Relaxed structures: Pnma Co2Si(100) on Fm-3m MgS(100)

1 cell of Co2Si(100) on 2 of MgS(100), with [010] along [011]; the film is strained by +4.9% and +0.1% in the plane and −1.4% along its normal. The learned potential PET-MAD placed the film on the substrate, for up to three pairs of terminations. DFT then relaxed up to 6 Å on each side of the interface, with the rest of the substrate held and the rest of the film rigid, and the same atoms of each slab alone.

The interface (20 Co, 14 Mg, 14 S and 10 Si atoms), relaxed in r2SCAN+rVV10:
58
Lattice="3.6629 0 0 0 7.3259 0 0 0 43.2" pbc="T T F"
S 1.83 1.828 7.525
S 1.83 5.491 7.525
Mg 3.66 3.662 7.709
Mg 3.66 7.325 7.709
Mg 1.831 1.831 10.137
Mg 1.831 5.494 10.137
S 3.662 3.66 10.216
S 3.662 7.323 10.216
Mg 0 0 12.78
S 1.831 1.831 12.78
Mg 0 3.663 12.78
S 1.831 5.494 12.78
S 0 0 15.371
Mg 1.831 1.831 15.371
S 0 3.663 15.371
Mg 1.831 5.494 15.371
Mg 0 0 17.961
S 1.831 1.831 17.961
Mg 0 3.663 17.961
S 1.831 5.494 17.961
Mg 1.831 1.846 20.485
S 0 3.685 20.581
Mg 1.831 5.488 20.583
S 0 7.307 20.566
S 1.832 1.815 22.996
Mg 0 0.132 23.173
Mg 0 3.464 23.26
S 1.831 5.501 23.287
Co 0 5.471 24.747
Co 1.831 1.918 25.209
Si 1.831 4.338 25.863
Co 1.831 6.727 25.97
Si 0 0.721 26.122
Co 0 3.086 26.462
Co 0 5.489 27.118
Co 1.831 1.458 27.485
Co 1.831 3.932 28.14
Si 1.831 6.341 28.236
Si 0 2.669 28.696
Co 0 0.298 28.798
Co 0 5.097 29.452
Co 1.831 1.891 29.849
Co 1.831 6.703 30.473
Si 1.832 4.286 30.575
Si 0 0.635 31.064
Co 3.662 3.037 31.184
Co 3.662 5.509 31.813
Co 1.831 1.451 32.196
Co 1.83 3.92 32.84
Si 1.831 6.313 32.883
Co 3.662 0.252 33.449
Si 3.662 2.689 33.44
Co 3.661 5.157 34.229
Co 1.829 1.768 34.583
Co 1.83 6.719 35.071
Si 1.831 4.255 35.202
Si 3.662 0.715 35.644
Co 3.662 3.004 35.692

The strained slab of Pnma Co2Si(100) alone (20 Co and 10 Si atoms), relaxed in r2SCAN+rVV10:
30
Lattice="3.6629 0 0 0 7.3259 0 0 0 24" pbc="T T F"
Co 3.662 5.437 6.628
Co 1.831 1.94 6.878
Si 1.831 4.282 7.403
Si 3.662 0.735 7.632
Co 1.831 6.705 7.682
Co 3.662 3.1 8.126
Co 3.662 5.543 8.839
Co 1.831 1.476 9.124
Co 1.831 3.966 9.777
Si 1.831 6.366 9.942
Si 3.662 2.697 10.353
Co 3.662 0.323 10.472
Co 0 5.098 11.14
Co 1.831 1.918 11.5
Co 1.83 6.727 12.149
Si 1.831 4.31 12.251
Si 0 0.659 12.74
Co 3.662 3.061 12.86
Co 3.661 5.533 13.489
Co 1.831 1.475 13.872
Co 1.829 3.944 14.517
Si 1.83 6.337 14.559
Co 3.661 0.276 15.125
Si 3.662 2.713 15.116
Co 3.661 5.181 15.905
Co 1.828 1.792 16.259
Co 1.83 6.743 16.747
Si 1.831 4.279 16.878
Si 3.661 0.739 17.32
Co 3.661 3.028 17.368

The interface (20 Co, 14 Mg, 14 S and 10 Si atoms), relaxed in r2SCAN+rVV10:
58
Lattice="3.6629 0 0 0 7.3259 0 0 0 43.2" pbc="T T F"
S 1.83 1.828 7.296
S 1.83 5.491 7.296
Mg 3.66 3.662 7.48
Mg 3.66 7.325 7.48
Mg 1.831 1.831 9.908
Mg 1.831 5.494 9.908
S 3.662 3.66 9.987
S 3.662 7.323 9.987
Mg 0 0 12.551
S 1.831 1.831 12.551
Mg 0 3.663 12.551
S 1.831 5.494 12.551
S 0 0 15.141
Mg 1.831 1.831 15.141
S 0 3.663 15.141
Mg 1.831 5.494 15.141
Mg 0 0 17.732
S 1.831 1.831 17.732
Mg 0 3.663 17.732
S 1.831 5.494 17.732
Mg 1.832 1.847 20.262
Mg 1.832 5.499 20.338
S 0 7.299 20.328
S 0 3.699 20.367
S 1.831 1.773 22.727
Mg 0 7.286 22.998
Mg 0 3.542 23.136
S 1.831 5.469 23.144
Co 1.834 1.721 24.898
Co 1.833 6.439 25.341
Si 1.834 4.033 25.636
Si 0.002 0.332 25.869
Co 0.002 2.717 26.183
Co 0.002 5.114 26.683
Co 1.834 1.062 27.12
Co 1.834 3.561 27.835
Si 1.834 6.01 27.771
Si 0.002 2.298 28.389
Co 0.002 7.241 28.428
Co 0.003 4.757 29.057
Co 1.834 1.509 29.495
Co 1.833 6.33 30.072
Si 1.835 3.937 30.195
Si 0.002 0.272 30.708
Co 0.003 2.691 30.809
Co 0.001 5.167 31.41
Co 1.833 1.109 31.839
Co 1.835 3.585 32.476
Si 1.833 5.983 32.488
Si 0.003 2.286 33.046
Co 0.001 7.217 33.094
Co 0.003 4.742 33.752
Co 1.833 1.399 34.261
Co 1.832 6.328 34.708
Si 1.835 4 35.086
Co 0.003 2.687 35.29
Si 0.001 0.286 35.368
Co 0.001 5.254 35.934

The strained slab of Pnma Co2Si(100) alone (20 Co and 10 Si atoms), relaxed in r2SCAN+rVV10:
30
Lattice="3.6629 0 0 0 7.3259 0 0 0 24" pbc="T T F"
Co 1.838 1.654 6.507
Si 1.838 3.989 7.069
Co 1.838 6.397 7.129
Si 0.006 0.332 7.406
Co 0.006 2.666 7.754
Co 0.006 5.048 8.19
Co 1.838 1.108 8.696
Co 1.838 3.567 9.348
Si 1.838 5.975 9.371
Si 0.006 2.326 9.959
Co 0.006 7.261 9.972
Co 0.007 4.766 10.584
Co 1.838 1.527 11.05
Co 1.838 6.346 11.629
Si 1.838 3.948 11.745
Si 0.006 0.283 12.258
Co 0.006 2.702 12.359
Co 0.005 5.178 12.96
Co 1.837 1.12 13.389
Co 1.839 3.596 14.026
Si 1.837 5.994 14.038
Si 0.006 2.297 14.596
Co 0.005 7.228 14.644
Co 0.007 4.753 15.302
Co 1.837 1.41 15.811
Co 1.836 6.34 16.258
Si 1.839 4.011 16.636
Co 0.007 2.698 16.84
Si 0.005 0.297 16.918
Co 0.005 5.266 17.484

The interface (20 Co, 14 Mg, 14 S and 10 Si atoms), relaxed in r2SCAN+rVV10:
58
Lattice="3.6629 0 0 0 7.3259 0 0 0 43.2" pbc="T T F"
S 1.83 1.828 7.373
S 1.83 5.491 7.373
Mg 3.66 3.662 7.557
Mg 3.66 7.325 7.557
Mg 1.831 1.831 9.985
Mg 1.831 5.494 9.985
S 3.662 3.66 10.065
S 3.662 7.323 10.065
Mg 0 0 12.629
S 1.831 1.831 12.629
Mg 0 3.663 12.629
S 1.831 5.494 12.629
S 0 0 15.219
Mg 1.831 1.831 15.219
S 0 3.663 15.219
Mg 1.831 5.494 15.219
Mg 0 0 17.809
S 1.831 1.831 17.809
Mg 0 3.663 17.809
S 1.831 5.494 17.809
Mg 1.806 1.835 20.375
S 3.652 3.669 20.416
Mg 1.83 5.481 20.395
S 3.658 7.311 20.401
S 1.808 1.862 22.935
Mg 3.596 0.079 22.971
Mg 0.052 3.657 23.088
S 1.908 5.474 23.054
Co 1.143 1.413 25.092
Si 1.151 6.465 25.329
Si 2.99 2.57 25.788
Co 2.975 5.085 25.846
Co 3.003 0.177 26.389
Co 1.17 3.495 26.742
Si 1.167 1.074 27.488
Co 1.154 5.955 27.498
Si 2.983 4.677 28.03
Co 2.996 2.286 28.127
Co 2.982 7.114 28.762
Co 1.146 3.887 29.141
Co 1.155 1.378 29.768
Si 1.152 6.313 29.903
Si 2.984 2.64 30.384
Co 2.984 5.058 30.485
Co 2.984 0.23 31.121
Co 1.152 3.434 31.483
Co 1.154 5.974 32.144
Si 1.153 1.038 32.248
Si 2.985 4.689 32.69
Co 2.983 2.291 32.861
Co 2.986 7.11 33.495
Co 1.153 3.867 33.791
Co 1.151 1.42 34.497
Co 2.983 5.044 34.972
Si 1.153 6.393 34.953
Si 2.982 2.613 35.209
Co 2.982 0.265 35.72
Co 1.15 3.781 35.996

The strained slab of Pnma Co2Si(100) alone (20 Co and 10 Si atoms), relaxed in r2SCAN+rVV10:
30
Lattice="3.6629 0 0 0 7.3259 0 0 0 24" pbc="T T F"
Co 1.132 1.329 6.623
Si 1.132 6.38 6.674
Si 2.963 2.565 7.086
Co 2.963 5.035 7.255
Co 2.963 0.076 7.758
Co 1.132 3.471 8.091
Si 1.132 1.014 8.869
Co 1.132 5.904 8.877
Si 2.963 4.635 9.43
Co 2.963 2.249 9.481
Co 2.964 7.074 10.124
Co 1.132 3.834 10.505
Co 1.132 1.335 11.137
Si 1.132 6.275 11.279
Si 2.963 2.594 11.751
Co 2.964 5.013 11.852
Co 2.963 0.184 12.488
Co 1.131 3.388 12.849
Co 1.133 5.928 13.511
Si 1.132 0.992 13.615
Si 2.964 4.644 14.057
Co 2.962 2.245 14.228
Co 2.965 7.065 14.862
Co 1.132 3.822 15.158
Co 1.13 1.374 15.864
Co 2.962 4.998 16.339
Si 1.132 6.347 16.32
Si 2.962 2.567 16.576
Co 2.961 0.22 17.087
Co 1.13 3.736 17.363
